Relaxed structures from a DFT study of the reaction N-H* + MoO2Cl2 → N-MoO2Cl* + HCl (first ligand exchange) on TiN(111), with a full layer of NH in the places of the next N

They can include metastable forms and reference structures, such as a clean host or a free molecule. Learned potentials proposed many of the starting structures, and made any amorphous part.

A slab (Cl2H12MoN48O14Ti48, net moment 0.8 μB), relaxed in r2SCAN+rVV10 with the first 48 atoms held:
125
Lattice="10.3475 0 0 -5.1737 8.9612 0 0 0 27.5" pbc="T T F"
O 1.725 0 6
O 6.898 0 6
O -0.862 1.494 6
O 4.312 1.494 6
O 1.725 2.987 6
O 6.898 2.987 6
O -0.862 4.481 6
O 4.312 4.481 6
O -3.449 5.974 6
O 1.725 5.974 6
O -0.862 7.468 6
O 4.312 7.468 6
Ti 3.449 0 6.95
Ti 8.623 0 6.95
Ti 0.862 1.494 6.95
Ti 6.036 1.494 6.95
Ti -1.725 2.987 6.95
Ti 3.449 2.987 6.95
Ti 0.862 4.481 6.95
Ti 6.036 4.481 6.95
Ti -1.725 5.974 6.95
Ti 3.449 5.974 6.95
Ti -4.312 7.468 6.95
Ti 0.862 7.468 6.95
N 0 0 8.17
N 5.174 0 8.17
N 2.587 1.494 8.17
N 7.761 1.494 8.17
N 0 2.987 8.17
N 5.174 2.987 8.17
N -2.587 4.481 8.17
N 2.587 4.481 8.17
N 0 5.974 8.17
N 5.174 5.974 8.17
N -2.587 7.468 8.17
N 2.587 7.468 8.17
Ti 1.725 0 9.389
Ti 6.898 0 9.389
Ti -0.862 1.494 9.389
Ti 4.312 1.494 9.389
Ti 1.725 2.987 9.389
Ti 6.898 2.987 9.389
Ti -0.862 4.481 9.389
Ti 4.312 4.481 9.389
Ti -3.449 5.974 9.389
Ti 1.725 5.974 9.389
Ti -0.862 7.468 9.389
Ti 4.312 7.468 9.389
N 3.449 0.001 10.611
N 8.624 0.003 10.608
N 0.863 1.495 10.612
N 6.036 1.495 10.61
N -1.724 2.989 10.612
N 3.45 2.986 10.612
N 0.863 4.48 10.61
N 6.037 4.48 10.612
N -1.725 5.975 10.611
N 3.451 5.973 10.608
N -4.31 7.468 10.61
N 0.862 7.468 10.608
Ti 0.003 0.002 11.829
Ti 5.174 0.003 11.826
Ti 2.589 1.493 11.835
Ti 7.762 1.497 11.829
Ti 0.002 2.99 11.836
Ti 5.176 2.986 11.837
Ti -2.586 4.484 11.835
Ti 2.589 4.481 11.83
Ti 0.001 5.975 11.826
Ti 5.176 5.975 11.829
Ti -2.591 7.469 11.832
Ti 2.588 7.469 11.818
N 6.897 0.002 13.041
N -0.86 1.496 13.049
N 4.314 4.48 13.05
N 1.724 5.974 13.042
N -0.864 7.469 13.043
N 4.315 7.467 13.042
N 1.725 -0.001 13.056
N 4.313 1.494 13.055
N 1.724 2.988 13.055
N 6.898 2.987 13.056
N -0.861 4.482 13.055
N -3.449 5.976 13.056
Ti 3.459 0.003 14.297
Ti 8.625 0.001 14.269
Ti 0.859 1.489 14.3
Ti 6.032 1.492 14.308
Ti 3.441 2.994 14.299
Ti 8.615 2.982 14.3
Ti 0.857 4.484 14.306
Ti 6.032 4.487 14.3
Ti -1.715 5.973 14.296
Ti 3.45 5.977 14.277
Ti -4.304 7.47 14.306
Ti 0.872 7.468 14.275
N 7.76 1.491 15.345
N 2.585 4.483 15.341
N 0.003 5.977 15.344
N 2.59 7.468 15.325
N 0.005 8.959 15.348
N 2.586 1.495 15.353
N -0.003 2.984 15.356
N 5.17 2.993 15.355
N -2.588 4.482 15.353
N 5.169 5.979 15.355
N -2.576 7.469 15.357
N 5.169 8.959 15.352
H 2.652 7.499 16.339
H 7.779 1.398 16.359
H 2.596 1.485 16.369
H 0.001 2.996 16.372
H 5.166 2.984 16.371
H -2.576 4.49 16.368
H 2.596 4.573 16.356
H 5.096 5.987 16.37
H 0.037 6.141 16.352
H -2.538 7.465 16.373
H 0.037 8.801 16.356
H 5.087 8.942 16.367
O 0.302 7.426 18.007
Cl 8.327 0.13 18.483
Cl 3.062 5.614 18.519
Mo 1.663 7.395 19.066
O 1.294 7.417 20.711

A slab (ClH11MoN48O14Ti48), relaxed in r2SCAN+rVV10 with the first 48 atoms held:
123
Lattice="10.3475 0 0 -5.1737 8.9612 0 0 0 27.5" pbc="T T F"
O 1.725 0 6
O 6.898 0 6
O -0.862 1.494 6
O 4.311 1.494 6
O 1.725 2.987 6
O 6.898 2.987 6
O -0.862 4.481 6
O 4.311 4.481 6
O -3.449 5.974 6
O 1.725 5.974 6
O -0.862 7.468 6
O 4.312 7.468 6
Ti 3.449 0 6.95
Ti 8.623 0 6.95
Ti 0.862 1.494 6.95
Ti 6.036 1.494 6.95
Ti -1.725 2.987 6.95
Ti 3.449 2.987 6.95
Ti 0.862 4.481 6.95
Ti 6.036 4.481 6.95
Ti -1.725 5.974 6.95
Ti 3.449 5.974 6.95
Ti -4.311 7.468 6.95
Ti 0.862 7.468 6.95
N 0 0 8.169
N 5.174 0 8.169
N 2.587 1.494 8.169
N 7.761 1.494 8.169
N 0 2.987 8.169
N 5.174 2.987 8.169
N -2.587 4.481 8.169
N 2.587 4.481 8.169
N 0 5.974 8.169
N 5.174 5.974 8.169
N -2.587 7.468 8.169
N 2.587 7.468 8.169
Ti 1.725 0 9.389
Ti 6.898 0 9.389
Ti -0.862 1.494 9.389
Ti 4.311 1.494 9.389
Ti 1.725 2.987 9.389
Ti 6.898 2.987 9.389
Ti -0.862 4.481 9.389
Ti 4.311 4.481 9.389
Ti -3.449 5.974 9.389
Ti 1.725 5.974 9.389
Ti -0.862 7.468 9.389
Ti 4.312 7.468 9.389
N 3.451 0 10.611
N 0.862 1.492 10.611
N 6.034 1.497 10.61
N 3.448 2.989 10.61
N 8.622 2.986 10.61
N 0.861 4.478 10.61
N 6.035 4.483 10.611
N -1.723 5.975 10.611
N 3.449 5.976 10.611
N -4.308 7.468 10.612
N 0.864 7.468 10.611
N 3.449 8.96 10.611
Ti 5.178 0 11.833
Ti 2.588 1.494 11.827
Ti 7.759 1.491 11.834
Ti -0.003 2.984 11.832
Ti 5.171 2.992 11.832
Ti -2.586 4.481 11.827
Ti 2.585 4.485 11.835
Ti 0.005 5.975 11.833
Ti 5.17 5.979 11.839
Ti -2.579 7.468 11.835
Ti 2.589 7.468 11.832
Ti 5.17 8.957 11.838
N 1.726 0 13.048
N 4.309 1.494 13.049
N 1.726 2.987 13.048
N 6.899 2.988 13.048
N -0.865 4.48 13.049
N -3.448 5.973 13.049
N 1.727 8.958 13.05
N 9.482 1.49 13.053
N 4.308 4.484 13.055
N 1.727 5.977 13.05
N -0.856 7.468 13.056
N 4.308 7.468 13.055
Ti 3.451 0.002 14.298
Ti 8.63 0.016 14.284
Ti 0.862 1.495 14.286
Ti 6.034 1.494 14.276
Ti 3.446 2.993 14.298
Ti 8.62 2.983 14.297
Ti 0.86 4.482 14.277
Ti 6.035 4.481 14.288
Ti -1.723 5.973 14.296
Ti 3.456 5.96 14.284
Ti 0.839 7.468 14.275
Ti 6.034 7.469 14.281
N 0.005 0.005 15.345
N 5.169 0.004 15.343
N 7.756 1.5 15.348
N 0.002 2.991 15.348
N 5.176 2.984 15.349
N 2.582 4.474 15.349
N -0.005 5.97 15.343
N 5.179 5.97 15.346
N 2.584 1.494 15.356
N 7.758 4.48 15.356
N -2.593 7.468 15.352
N 2.594 7.468 15.454
H 5.251 0.045 16.356
H 2.582 1.492 16.372
H 7.667 1.458 16.36
H 0.01 3.005 16.364
H 5.184 2.968 16.364
H -2.585 4.479 16.371
H 2.494 4.518 16.361
H 0.077 5.932 16.357
H 5.238 5.993 16.36
H -2.591 7.467 16.368
H -5.11 8.946 16.359
Mo 2.555 7.471 17.317
O 1.709 6.074 17.827
O 1.705 8.865 17.824
Cl 4.631 7.479 18.34

A slab (ClH11MoN48O14Ti48), relaxed in r2SCAN+rVV10 with the first 48 atoms held:
123
Lattice="10.3475 0 0 -5.1737 8.9612 0 0 0 27.5" pbc="T T F"
O 1.725 0 6
O 6.898 0 6
O -0.862 1.494 6
O 4.311 1.494 6
O 1.725 2.987 6
O 6.898 2.987 6
O -0.862 4.481 6
O 4.311 4.481 6
O -3.449 5.974 6
O 1.725 5.974 6
O -0.862 7.468 6
O 4.312 7.468 6
Ti 3.449 0 6.95
Ti 8.623 0 6.95
Ti 0.862 1.494 6.95
Ti 6.036 1.494 6.95
Ti -1.725 2.987 6.95
Ti 3.449 2.987 6.95
Ti 0.862 4.481 6.95
Ti 6.036 4.481 6.95
Ti -1.725 5.974 6.95
Ti 3.449 5.974 6.95
Ti -4.311 7.468 6.95
Ti 0.862 7.468 6.95
N 0 0 8.169
N 5.174 0 8.169
N 2.587 1.494 8.169
N 7.761 1.494 8.169
N 0 2.987 8.169
N 5.174 2.987 8.169
N -2.587 4.481 8.169
N 2.587 4.481 8.169
N 0 5.974 8.169
N 5.174 5.974 8.169
N -2.587 7.468 8.169
N 2.587 7.468 8.169
Ti 1.725 0 9.389
Ti 6.898 0 9.389
Ti -0.862 1.494 9.389
Ti 4.311 1.494 9.389
Ti 1.725 2.987 9.389
Ti 6.898 2.987 9.389
Ti -0.862 4.481 9.389
Ti 4.311 4.481 9.389
Ti -3.449 5.974 9.389
Ti 1.725 5.974 9.389
Ti -0.862 7.468 9.389
Ti 4.312 7.468 9.389
N 3.451 0.001 10.61
N 0.862 1.492 10.61
N 6.034 1.496 10.61
N 3.448 2.989 10.611
N 8.622 2.986 10.61
N 0.861 4.478 10.611
N 6.035 4.483 10.609
N -1.722 5.974 10.61
N 3.449 5.975 10.612
N -4.308 7.468 10.609
N 0.864 7.468 10.61
N 3.448 8.96 10.61
Ti 5.177 0.001 11.834
Ti 2.587 1.494 11.826
Ti 7.759 1.49 11.831
Ti -0.004 2.98 11.834
Ti 5.173 2.993 11.83
Ti -2.586 4.481 11.825
Ti 2.584 4.487 11.84
Ti 0.006 5.976 11.837
Ti 5.173 5.977 11.834
Ti -2.581 7.469 11.831
Ti 2.587 7.467 11.833
Ti 5.171 8.958 11.831
N 1.726 0.002 13.049
N 4.31 1.493 13.047
N 1.723 2.985 13.048
N 6.899 2.99 13.048
N -0.864 4.479 13.048
N -3.449 5.973 13.047
N 4.308 7.467 13.05
N 9.482 1.488 13.055
N 4.31 4.486 13.054
N 1.726 5.977 13.056
N -0.858 7.47 13.054
N 1.726 8.958 13.051
Ti 3.455 -0.001 14.298
Ti 8.636 0.023 14.274
Ti 0.866 1.494 14.297
Ti 6.038 1.494 14.276
Ti -1.727 2.99 14.297
Ti 3.452 2.988 14.285
Ti 0.864 4.483 14.283
Ti 6.033 4.486 14.297
Ti -1.726 5.976 14.285
Ti 3.459 5.962 14.285
Ti -4.312 7.472 14.275
Ti 0.846 7.468 14.284
N 0.006 0.003 15.342
N 5.17 0.008 15.348
N 7.76 1.5 15.343
N 5.176 2.984 15.348
N 2.589 4.474 15.345
N -0.007 5.972 15.345
N 5.182 5.975 15.348
N -2.591 7.468 15.349
N 2.588 1.496 15.356
N 0.003 2.993 15.352
N -2.586 4.483 15.356
N 2.584 7.462 15.453
H 5.25 0.063 16.361
H 7.686 1.448 16.356
H 2.59 1.496 16.371
H -0.001 2.989 16.367
H 5.188 2.967 16.363
H 2.543 4.429 16.358
H -2.586 4.482 16.371
H -0.024 5.91 16.359
H 5.193 6.072 16.36
H -2.61 7.468 16.364
H 5.172 8.874 16.356
Mo 2.6 7.492 17.317
O 4.233 7.532 17.825
O 1.818 8.925 17.824
Cl 1.562 5.692 18.335

A slab (ClH11MoN48O14Ti48), relaxed in r2SCAN+rVV10 with the first 48 atoms held:
123
Lattice="10.3475 0 0 -5.1737 8.9612 0 0 0 27.5" pbc="T T F"
O 1.725 0 6
O 6.898 0 6
O -0.862 1.494 6
O 4.311 1.494 6
O 1.725 2.987 6
O 6.898 2.987 6
O -0.862 4.481 6
O 4.311 4.481 6
O -3.449 5.974 6
O 1.725 5.974 6
O -0.862 7.468 6
O 4.312 7.468 6
Ti 3.449 0 6.95
Ti 8.623 0 6.95
Ti 0.862 1.494 6.95
Ti 6.036 1.494 6.95
Ti -1.725 2.987 6.95
Ti 3.449 2.987 6.95
Ti 0.862 4.481 6.95
Ti 6.036 4.481 6.95
Ti -1.725 5.974 6.95
Ti 3.449 5.974 6.95
Ti -4.311 7.468 6.95
Ti 0.862 7.468 6.95
N 0 0 8.169
N 5.174 0 8.169
N 2.587 1.494 8.169
N 7.761 1.494 8.169
N 0 2.987 8.169
N 5.174 2.987 8.169
N -2.587 4.481 8.169
N 2.587 4.481 8.169
N 0 5.974 8.169
N 5.174 5.974 8.169
N -2.587 7.468 8.169
N 2.587 7.468 8.169
Ti 1.725 0 9.389
Ti 6.898 0 9.389
Ti -0.862 1.494 9.389
Ti 4.311 1.494 9.389
Ti 1.725 2.987 9.389
Ti 6.898 2.987 9.389
Ti -0.862 4.481 9.389
Ti 4.311 4.481 9.389
Ti -3.449 5.974 9.389
Ti 1.725 5.974 9.389
Ti -0.862 7.468 9.389
Ti 4.312 7.468 9.389
N 3.451 0 10.611
N 8.623 0 10.611
N 0.862 1.492 10.612
N 6.035 1.496 10.61
N 3.449 2.988 10.611
N 8.622 2.986 10.612
N 0.861 4.478 10.609
N 6.035 4.483 10.61
N -1.723 5.975 10.61
N 3.449 5.976 10.611
N -4.309 7.469 10.61
N 0.864 7.468 10.61
Ti 5.179 0.002 11.835
Ti 2.59 1.493 11.825
Ti 7.758 1.489 11.838
Ti 0 2.986 11.833
Ti 5.174 2.991 11.83
Ti -2.588 4.483 11.824
Ti 2.581 4.482 11.834
Ti 0.004 5.971 11.831
Ti 5.173 5.979 11.836
Ti -2.584 7.47 11.831
Ti 2.59 7.472 11.834
Ti 5.171 8.956 11.838
N 6.896 2.988 13.05
N 4.311 4.482 13.046
N 1.724 5.974 13.047
N -0.861 7.468 13.046
N 6.902 0.004 13.055
N 4.311 1.494 13.051
N 9.48 1.485 13.052
N 1.723 2.989 13.052
N -0.86 4.48 13.052
N -3.448 5.974 13.052
N 4.312 7.472 13.054
N -3.447 8.959 13.05
Ti 3.45 0 14.295
Ti 8.632 0.016 14.297
Ti 0.865 1.495 14.281
Ti 6.03 1.489 14.302
Ti -1.725 2.989 14.281
Ti 3.445 2.992 14.289
Ti 0.866 4.488 14.314
Ti 6.035 4.482 14.294
Ti -1.72 5.972 14.289
Ti 3.459 5.969 14.256
Ti 0.853 7.472 14.255
Ti 6.035 7.463 14.301
N 5.167 0 15.346
N 2.584 1.492 15.349
N -0.004 2.982 15.35
N 2.588 4.477 15.346
N 7.76 4.477 15.349
N -0.005 5.973 15.346
N 5.177 5.969 15.346
N 0.01 0 15.352
N 7.755 1.503 15.352
N 5.17 2.993 15.354
N -2.58 7.468 15.355
N 2.577 7.451 15.428
H 0.039 0.072 16.365
H 2.592 1.501 16.364
H 7.805 1.564 16.366
H -0.003 2.985 16.365
H 5.163 2.993 16.37
H -2.585 4.487 16.364
H 2.673 4.548 16.358
H 5.072 5.92 16.358
H 0.011 6.082 16.359
H -2.576 7.46 16.371
H 0.005 8.845 16.358
Mo 2.596 7.484 17.301
O 3.379 6.063 17.841
O 0.974 7.462 17.841
Cl 8.813 0.318 18.327

A slab (ClH11MoN48O14Ti48), relaxed in r2SCAN+rVV10 with the first 48 atoms held:
123
Lattice="10.3475 0 0 -5.1737 8.9612 0 0 0 27.5" pbc="T T F"
O 1.725 0 6
O 6.898 0 6
O -0.862 1.494 6
O 4.312 1.494 6
O 1.725 2.987 6
O 6.898 2.987 6
O -0.862 4.481 6
O 4.312 4.481 6
O -3.449 5.974 6
O 1.725 5.974 6
O -0.862 7.468 6
O 4.312 7.468 6
Ti 3.449 0 6.95
Ti 8.623 0 6.95
Ti 0.862 1.494 6.95
Ti 6.036 1.494 6.95
Ti -1.725 2.987 6.95
Ti 3.449 2.987 6.95
Ti 0.862 4.481 6.95
Ti 6.036 4.481 6.95
Ti -1.725 5.974 6.95
Ti 3.449 5.974 6.95
Ti -4.312 7.468 6.95
Ti 0.862 7.468 6.95
N 0 0 8.17
N 5.174 0 8.17
N 2.587 1.494 8.17
N 7.761 1.494 8.17
N 0 2.987 8.17
N 5.174 2.987 8.17
N -2.587 4.481 8.17
N 2.587 4.481 8.17
N 0 5.974 8.17
N 5.174 5.974 8.17
N -2.587 7.468 8.17
N 2.587 7.468 8.17
Ti 1.725 0 9.389
Ti 6.898 0 9.389
Ti -0.862 1.494 9.389
Ti 4.312 1.494 9.389
Ti 1.725 2.987 9.389
Ti 6.898 2.987 9.389
Ti -0.862 4.481 9.389
Ti 4.312 4.481 9.389
Ti -3.449 5.974 9.389
Ti 1.725 5.974 9.389
Ti -0.862 7.468 9.389
Ti 4.312 7.468 9.389
N 8.622 0.003 10.611
N 0.864 1.494 10.611
N 6.036 1.495 10.612
N -1.721 2.988 10.612
N 3.451 2.987 10.611
N 0.864 4.481 10.612
N 6.036 4.48 10.61
N -1.725 5.972 10.611
N 3.448 5.977 10.611
N 0.861 7.469 10.61
N 6.035 7.467 10.611
N -1.726 8.959 10.611
Ti 0.001 0.001 11.826
Ti 5.172 0.003 11.834
Ti 2.591 1.495 11.833
Ti 7.757 1.499 11.838
Ti 0.009 2.987 11.836
Ti 5.177 2.989 11.831
Ti 2.592 4.479 11.834
Ti 7.757 4.477 11.839
Ti 0.001 5.976 11.827
Ti 5.172 5.971 11.835
Ti -2.59 7.463 11.832
Ti 2.584 7.474 11.832
N 1.722 -0.001 13.05
N -0.861 1.493 13.048
N 4.313 1.497 13.049
N -0.861 4.482 13.049
N 1.723 5.974 13.049
N -0.862 7.467 13.048
N 4.313 7.467 13.048
N 6.895 0.004 13.054
N 1.731 2.987 13.056
N 6.895 2.987 13.054
N 4.314 4.478 13.051
N 6.895 5.971 13.056
Ti 3.448 0 14.276
Ti 8.623 0.002 14.285
Ti 0.865 1.493 14.297
Ti 6.043 1.478 14.283
Ti -1.726 2.988 14.281
Ti 3.426 2.988 14.275
Ti 0.864 4.484 14.297
Ti 6.043 4.496 14.283
Ti -1.725 5.975 14.288
Ti 3.447 5.975 14.277
Ti 0.86 7.473 14.296
Ti 6.033 7.464 14.301
N 2.583 1.49 15.343
N 7.766 1.489 15.344
N -2.582 4.485 15.347
N 2.583 4.485 15.343
N 5.169 5.981 15.349
N -2.585 7.471 15.35
N 2.589 7.465 15.348
N -0.004 8.954 15.349
N 10.344 0.001 15.357
N -0.006 2.988 15.352
N -0.002 5.975 15.356
N 5.181 2.987 15.454
H 5.081 0.036 16.361
H 10.332 0.011 16.372
H 2.664 1.448 16.356
H 7.824 1.51 16.358
H -0.006 2.989 16.368
H -2.521 4.461 16.361
H 2.666 4.523 16.357
H 5.082 5.935 16.361
H 0.005 5.981 16.371
H -2.576 7.487 16.365
H 2.597 7.452 16.363
Mo 5.142 2.982 17.317
O 4.283 1.592 17.823
O 4.304 4.382 17.827
Cl 7.219 2.957 18.338

A slab (ClH11MoN48O14Ti48), relaxed in r2SCAN+rVV10 with the first 48 atoms held:
123
Lattice="10.3475 0 0 -5.1737 8.9612 0 0 0 27.5" pbc="T T F"
O 1.725 0 6
O 6.898 0 6
O -0.862 1.494 6
O 4.311 1.494 6
O 1.725 2.987 6
O 6.898 2.987 6
O -0.862 4.481 6
O 4.311 4.481 6
O -3.449 5.974 6
O 1.725 5.974 6
O -0.862 7.468 6
O 4.312 7.468 6
Ti 3.449 0 6.95
Ti 8.623 0 6.95
Ti 0.862 1.494 6.95
Ti 6.036 1.494 6.95
Ti -1.725 2.987 6.95
Ti 3.449 2.987 6.95
Ti 0.862 4.481 6.95
Ti 6.036 4.481 6.95
Ti -1.725 5.974 6.95
Ti 3.449 5.974 6.95
Ti -4.311 7.468 6.95
Ti 0.862 7.468 6.95
N 0 0 8.169
N 5.174 0 8.169
N 2.587 1.494 8.169
N 7.761 1.494 8.169
N 0 2.987 8.169
N 5.174 2.987 8.169
N -2.587 4.481 8.169
N 2.587 4.481 8.169
N 0 5.974 8.169
N 5.174 5.974 8.169
N -2.587 7.468 8.169
N 2.587 7.468 8.169
Ti 1.725 0 9.389
Ti 6.898 0 9.389
Ti -0.862 1.494 9.389
Ti 4.311 1.494 9.389
Ti 1.725 2.987 9.389
Ti 6.898 2.987 9.389
Ti -0.862 4.481 9.389
Ti 4.311 4.481 9.389
Ti -3.449 5.974 9.389
Ti 1.725 5.974 9.389
Ti -0.862 7.468 9.389
Ti 4.312 7.468 9.389
N 3.449 0.002 10.611
N 0.861 1.491 10.61
N 6.035 1.495 10.611
N -1.723 2.987 10.61
N 3.449 2.989 10.611
N 0.864 4.481 10.611
N 6.039 4.481 10.61
N -1.722 5.975 10.611
N 3.448 5.973 10.611
N 0.861 7.471 10.612
N 6.036 7.466 10.61
N 3.448 8.96 10.611
Ti 5.17 0.007 11.835
Ti 2.586 1.499 11.833
Ti 7.761 1.495 11.827
Ti 0.004 2.988 11.834
Ti 5.171 2.991 11.833
Ti -2.581 4.481 11.832
Ti 2.586 4.483 11.832
Ti 0.007 5.973 11.838
Ti 5.172 5.972 11.834
Ti -2.587 7.469 11.826
Ti 2.585 7.462 11.838
Ti 5.172 8.957 11.832
N 6.898 0.002 13.048
N -0.863 1.494 13.048
N 1.726 2.99 13.05
N 6.9 2.985 13.049
N 4.308 4.481 13.05
N -3.449 5.975 13.048
N -0.863 7.469 13.048
N -3.448 8.958 13.049
N 4.309 1.499 13.056
N -0.858 4.479 13.054
N 1.726 5.971 13.055
N 4.311 7.463 13.054
Ti 3.447 0.001 14.297
Ti 8.625 0 14.287
Ti 0.864 1.492 14.276
Ti 6.038 1.496 14.297
Ti -1.718 2.987 14.298
Ti 3.461 2.967 14.275
Ti 0.846 4.48 14.283
Ti 6.037 4.479 14.276
Ti -1.724 5.973 14.286
Ti 3.46 5.988 14.283
Ti 0.864 7.467 14.281
Ti 6.035 7.463 14.299
N 0.003 0.004 15.349
N 2.586 1.488 15.343
N -0.003 2.98 15.349
N 5.179 2.985 15.343
N 7.757 4.48 15.348
N -0.007 5.977 15.345
N 5.182 5.974 15.348
N 2.589 7.475 15.346
N 7.762 1.491 15.357
N -2.584 7.465 15.357
N 0.004 8.956 15.353
N 2.584 4.487 15.454
H 0.013 0.019 16.364
H 2.512 1.541 16.357
H 7.761 1.487 16.372
H 0.078 2.925 16.361
H 5.172 3.076 16.357
H 7.738 4.48 16.363
H 5.187 5.875 16.36
H -0.019 6.039 16.359
H -2.576 7.463 16.372
H 2.54 7.515 16.359
H 0.003 8.956 16.368
Mo 2.599 4.46 17.317
O 1.822 3.024 17.827
O 4.231 4.43 17.828
Cl 1.551 6.256 18.333
